Relaxed structures: TiCrAl6

One point defect at a time was put into TiCrAl6: Al vacancy (next to 8 Al and 4 Ti); Cr-on-Al antisite (next to 8 Al, 2 Cr and 2 Ti); Al-on-Ti antisite. The perfect cell has 32 atoms. Its lattice was held, and the atoms relaxed.

A neutral Al vacancy (next to 8 Al and 4 Ti) in TiCrAl6 (P4/mmm), 32-atom cell, spin-polarized, relaxed in PBEsol:
{"group": "I4/mmm", "cell": {"a": 7.572, "c": 16.548}, "sites": [["Al", "2a", 0, 0, 0], ["Al", "4c", 0, 0.5, 0], ["Al", "8f", 0.25, 0.25, 0.25], ["Al", "16n", 0, 0.2477, 0.3729], ["Al", "16n", 0, 0.2503, 0.1288], ["Cr", "4d", 0, 0.5, 0.25], ["Cr", "4e", 0, 0, 0.2506], ["Ti", "8h", 0.2483, 0.2483, 0]]}

A neutral Cr-on-Al antisite (next to 8 Al, 2 Cr and 2 Ti) in TiCrAl6 (P4/mmm), 32-atom cell, spin-polarized, relaxed in PBEsol:
32
Lattice="0 7.5716 0 -7.5716 0 0 3.7858 -3.7858 8.2742" pbc="T T T"
Ti 0 0.034 0.043
Ti 0 3.752 0.043
Al -5.681 5.679 0.035
Al -1.891 5.679 0.035
Al -5.684 1.893 0.053
Al -1.887 1.893 0.053
Cr 0 1.893 2.031
Al -5.7 0.051 2.137
Al -1.871 0.051 2.137
Al -3.786 1.893 2.125
Al -5.7 3.735 2.137
Al -1.871 3.735 2.137
Al -3.786 5.679 2.129
Al 0 5.679 2.181
Al -3.786 -0.032 4.128
Al 0 0.115 4.065
Cr -5.605 1.893 4.138
Cr -1.967 1.893 4.138
Al 0 3.671 4.065
Al -3.786 3.818 4.128
Cr -1.861 5.679 4.135
Cr 1.861 5.679 4.135
Al -3.786 -1.893 6.135
Al 0 -1.893 6.104
Al -1.877 -0.013 6.136
Al 1.877 -0.013 6.136
Al -1.877 3.798 6.136
Al 1.877 3.798 6.136
Al -3.786 1.893 6.161
Al 0 1.893 6.159
Ti 0 0.015 8.263
Ti 0 3.771 8.263

A neutral Al-on-Ti antisite in TiCrAl6 (P4/mmm), 32-atom cell, spin-polarized, relaxed in PBEsol:
{"group": "I4/mmm", "cell": {"a": 7.572, "c": 16.548}, "sites": [["Al", "2a", 0, 0, 0], ["Al", "4d", 0, 0.5, 0.25], ["Al", "4e", 0, 0, 0.249], ["Al", "8h", 0.2473, 0.2473, 0.5], ["Al", "16n", 0, 0.2485, 0.371], ["Al", "16n", 0, 0.2545, 0.1297], ["Cr", "8f", 0.25, 0.25, 0.25], ["Ti", "2b", 0, 0, 0.5], ["Ti", "4c", 0, 0.5, 0]]}
